Relaxed structures: Cmcm NbB(111) on R3m InSe(0001)

5 cells of NbB(111) on 7 of InSe(0001), with [3-1-2] along [10-10]; the film is strained by +0.2% and −4.9% in the plane and +1.0% along its normal. The learned potential PET-MAD placed the film on the substrate, for up to three pairs of terminations. DFT then relaxed up to 6 Å on each side of the interface, with the rest of the substrate held and the rest of the film rigid, and the same atoms of each slab alone.

The interface (60 B, 42 In, 60 Nb and 42 Se atoms), relaxed in r2SCAN+rVV10:
204
Lattice="0 6.9663 0 -14.077 -3.4832 0 0 0 50.4" pbc="T T F"
Se -14.072 -3.477 7.09
Se -12.061 0.006 7.09
Se -8.039 0.006 7.09
Se -4.017 0.006 7.09
Se -10.05 3.489 7.09
Se -6.028 3.489 7.09
Se -2.006 3.489 7.09
In -14.072 -1.155 8.363
In -10.05 -1.155 8.363
In -6.028 -1.155 8.363
In -12.061 2.328 8.363
In -8.039 2.328 8.363
In -4.017 2.328 8.363
In -2.006 5.812 8.363
In -10.055 -1.161 11.159
In -6.033 -1.161 11.159
In -12.066 2.322 11.159
In -8.044 2.322 11.159
In -4.022 2.322 11.159
In 0 2.322 11.159
In -2.011 5.805 11.159
Se -12.066 0 12.429
Se -8.044 0 12.429
Se -4.022 0 12.429
Se 0 0 12.429
Se -10.055 3.483 12.429
Se -6.033 3.483 12.429
Se -2.011 3.483 12.429
Se -10.055 -1.161 15.533
Se -6.033 -1.161 15.533
Se -12.066 2.322 15.533
Se -8.044 2.322 15.533
Se -4.022 2.322 15.533
Se 0 2.322 15.533
Se -2.011 5.805 15.533
In -12.066 -2.322 16.803
In -10.055 1.161 16.803
In -6.033 1.161 16.803
In -2.011 1.161 16.803
In -8.044 4.644 16.803
In -4.022 4.644 16.803
In 0 4.644 16.803
In -12.066 -2.322 19.591
In -10.055 1.161 19.591
In -6.033 1.161 19.591
In -2.011 1.161 19.591
In -8.044 4.644 19.591
In -4.022 4.644 19.591
In 0 4.644 19.591
Se -10.055 -1.161 20.861
Se -6.033 -1.161 20.861
Se -12.066 2.322 20.861
Se -8.044 2.322 20.861
Se -4.022 2.322 20.861
Se 0 2.322 20.861
Se -2.011 5.805 20.861
Se -12.066 -2.322 23.966
Se -10.055 1.161 23.966
Se -6.033 1.161 23.966
Se -2.011 1.161 23.966
Se -8.044 4.644 23.966
Se -4.022 4.644 23.966
Se 0 4.644 23.966
In -12.082 0.01 25.171
In -8.073 -0.018 25.201
In -4.034 -0.001 25.164
In -14.007 3.486 25.221
In -6.053 3.499 25.181
In -2.024 3.467 25.219
In -10.062 3.471 25.529
In -3.667 -0.106 27.882
In -0.71 0.049 27.915
In -11.57 -0.243 27.954
In -8.244 -0.003 28.047
In -5.94 3.437 27.98
In -1.366 3.359 27.982
In -10.311 4.203 28.671
Se -5.928 0.987 29.02
Se -3.717 4.472 29.013
Se -10.015 1.465 29.58
Se -12.976 -1.954 29.656
Se -7.497 4.804 29.663
Se -13.951 1.567 29.876
Se -2.548 1.595 30.01
Nb -12.13 0.17 31.501
B -10.135 -1.204 31.629
Nb -6.465 0.174 31.571
Nb -0.84 0.192 31.572
Nb -9.261 3.659 31.562
Nb -3.668 3.672 31.621
B -12.915 2.333 31.657
B -7.315 2.267 31.673
B -1.635 2.369 31.697
B -4.502 5.799 31.682
Nb -12.109 -2.546 32.14
Nb -9.324 0.925 32.13
Nb -6.507 4.414 32.184
Nb -3.703 0.916 32.263
B -11.276 2.242 32.318
B -5.651 2.237 32.293
Nb -0.872 4.428 32.254
B -2.842 5.718 32.315
B -8.494 -1.237 32.351
B -0.018 2.248 32.37
B -13.986 -2.525 33.697
B -11.172 0.955 33.679
B -5.558 0.954 33.725
B -8.364 4.443 33.709
B -2.737 4.446 33.73
Nb -10.347 -1.2 33.92
Nb -13.151 2.283 33.917
Nb -7.53 2.283 33.935
Nb -1.899 2.284 33.949
Nb -4.72 5.762 33.955
Nb -13.134 -0.438 34.374
Nb -7.515 -0.438 34.375
Nb -1.882 -0.439 34.386
Nb -10.322 3.041 34.362
Nb -4.706 3.04 34.383
B -12.295 -2.597 34.566
B -9.486 0.884 34.562
B -3.864 0.879 34.609
B -6.675 4.363 34.576
B -1.04 4.37 34.611
B -9.364 -0.381 35.944
B -12.176 3.101 35.943
B -3.732 -0.382 35.958
B -6.551 3.101 35.954
B -0.91 3.102 35.955
Nb -11.335 0.942 36.131
Nb -0.072 0.939 36.135
Nb -8.523 4.424 36.14
Nb -5.711 0.939 36.155
Nb -2.889 4.423 36.152
Nb -11.328 -1.783 36.617
Nb -8.513 1.701 36.617
Nb -2.882 1.701 36.617
Nb -5.697 5.184 36.617
Nb -0.066 5.184 36.617
B -13.305 -0.456 36.81
B -7.674 -0.456 36.81
B -2.043 -0.456 36.81
B -10.489 3.027 36.81
B -4.858 3.027 36.81
B -13.188 -1.724 38.171
B -7.557 -1.724 38.171
B -10.373 1.759 38.171
B -4.742 1.759 38.171
B -1.927 5.242 38.171
Nb -9.536 -0.401 38.366
Nb -3.905 -0.401 38.366
Nb -12.352 3.082 38.366
Nb -6.721 3.082 38.366
Nb -1.09 3.082 38.366
Nb -12.336 0.361 38.842
Nb -6.706 0.361 38.842
Nb -1.075 0.361 38.842
Nb -9.521 3.844 38.842
Nb -3.89 3.844 38.842
B -11.504 -1.802 39.033
B -8.688 1.681 39.033
B -3.058 1.681 39.033
B -5.873 5.165 39.033
B -0.242 5.165 39.033
B -8.564 0.418 40.401
B -2.933 0.418 40.401
B -11.38 3.901 40.401
B -5.749 3.901 40.401
B -0.118 3.901 40.401
Nb -13.358 -1.745 40.612
Nb -7.727 -1.745 40.612
Nb -10.543 1.738 40.612
Nb -4.912 1.738 40.612
Nb -2.097 5.221 40.612
Nb -10.517 -0.985 41.051
Nb -4.886 -0.985 41.051
Nb -13.332 2.498 41.051
Nb -7.701 2.498 41.051
Nb -2.071 2.498 41.051
B -12.491 0.334 41.271
B -6.861 0.334 41.271
B -1.23 0.334 41.271
B -9.676 3.817 41.271
B -4.045 3.817 41.271
B -12.376 -0.936 42.715
B -6.745 -0.936 42.715
B -9.561 2.547 42.715
B -3.93 2.547 42.715
B -1.114 6.031 42.715
Nb -8.716 0.379 42.757
Nb -3.086 0.379 42.757
Nb -11.532 3.862 42.757
Nb -5.901 3.862 42.757
Nb -0.27 3.862 42.757
Nb -11.545 1.108 43.306
Nb -5.914 1.108 43.306
Nb -0.284 1.108 43.306
Nb -8.73 4.591 43.306
Nb -3.099 4.592 43.306
B -10.653 -1.003 43.383
B -5.022 -1.003 43.383
B -13.469 2.48 43.383
B -7.838 2.48 43.383
B -2.207 2.48 43.383

The strained slab of Cmcm NbB(111) alone (60 B and 60 Nb atoms), relaxed in r2SCAN+rVV10:
120
Lattice="0 6.9663 0 -14.077 -3.4832 0 0 0 25.6" pbc="T T F"
B -10.197 -1.214 6.92
B -13.012 2.269 6.92
B -7.382 2.269 6.92
B -1.751 2.269 6.92
B -4.566 5.752 6.92
Nb -12.141 0.136 6.986
Nb -6.51 0.136 6.986
Nb -0.879 0.136 6.986
Nb -9.325 3.619 6.986
Nb -3.695 3.619 6.986
Nb -12.145 -2.599 7.534
Nb -9.33 0.884 7.534
Nb -3.699 0.884 7.534
Nb -6.514 4.368 7.534
Nb -0.884 4.368 7.534
B -8.49 -1.292 7.557
B -11.306 2.191 7.556
B -5.675 2.191 7.557
B -0.044 2.191 7.556
B -2.86 5.674 7.556
B -14.016 -2.565 9.021
B -11.2 0.918 9.021
B -5.569 0.918 9.021
B -8.385 4.401 9.021
B -2.754 4.401 9.021
Nb -10.352 -1.24 9.236
Nb -13.167 2.243 9.236
Nb -7.536 2.243 9.236
Nb -1.906 2.243 9.236
Nb -4.721 5.726 9.236
Nb -13.154 -0.487 9.674
Nb -7.524 -0.487 9.674
Nb -10.339 2.996 9.674
Nb -4.708 2.996 9.674
Nb -1.893 6.479 9.674
B -12.314 -2.643 9.896
B -9.498 0.84 9.896
B -3.867 0.84 9.896
B -6.683 4.324 9.896
B -1.052 4.324 9.896
B -9.378 -0.426 11.256
B -3.747 -0.426 11.256
B -12.194 3.058 11.256
B -6.563 3.057 11.256
B -0.932 3.057 11.256
Nb -11.355 0.892 11.446
Nb -5.724 0.892 11.446
Nb -0.093 0.892 11.446
Nb -8.539 4.375 11.446
Nb -2.909 4.375 11.446
Nb -11.345 -1.83 11.927
Nb -8.53 1.653 11.927
Nb -2.899 1.653 11.927
Nb -5.714 5.136 11.927
Nb -0.083 5.136 11.927
B -13.322 -0.503 12.119
B -7.691 -0.503 12.119
B -2.06 -0.503 12.119
B -10.506 2.98 12.119
B -4.875 2.98 12.119
B -13.205 -1.772 13.481
B -7.575 -1.772 13.481
B -10.39 1.711 13.481
B -4.759 1.711 13.481
B -1.944 5.195 13.481
Nb -9.553 -0.448 13.675
Nb -3.922 -0.448 13.675
Nb -12.369 3.035 13.675
Nb -6.738 3.035 13.675
Nb -1.107 3.035 13.675
Nb -12.353 0.313 14.151
Nb -6.723 0.313 14.151
Nb -1.092 0.313 14.151
Nb -9.538 3.797 14.151
Nb -3.907 3.797 14.151
B -11.521 -1.849 14.342
B -8.705 1.634 14.342
B -3.075 1.634 14.342
B -5.89 5.117 14.342
B -0.259 5.117 14.342
B -8.581 0.371 15.71
B -2.95 0.371 15.71
B -11.397 3.854 15.71
B -5.766 3.854 15.71
B -0.135 3.854 15.71
Nb -13.375 -1.793 15.921
Nb -7.745 -1.793 15.921
Nb -10.56 1.69 15.921
Nb -4.929 1.69 15.921
Nb -2.114 5.174 15.921
Nb -10.534 -1.032 16.36
Nb -4.903 -1.032 16.36
Nb -13.349 2.451 16.36
Nb -7.718 2.451 16.36
Nb -2.088 2.451 16.36
B -12.508 0.286 16.58
B -6.878 0.286 16.58
B -1.247 0.286 16.58
B -9.693 3.769 16.58
B -4.062 3.769 16.58
B -12.393 -0.983 18.024
B -6.762 -0.983 18.024
B -9.578 2.5 18.024
B -3.947 2.5 18.024
B -1.131 5.983 18.024
Nb -8.733 0.331 18.066
Nb -3.103 0.331 18.066
Nb -11.549 3.814 18.066
Nb -5.918 3.814 18.066
Nb -0.287 3.814 18.066
Nb -11.562 1.061 18.615
Nb -5.931 1.061 18.615
Nb -0.301 1.061 18.615
Nb -8.747 4.544 18.615
Nb -3.116 4.544 18.615
B -10.67 -1.05 18.693
B -5.04 -1.05 18.693
B -13.486 2.433 18.693
B -7.855 2.433 18.693
B -2.224 2.433 18.693
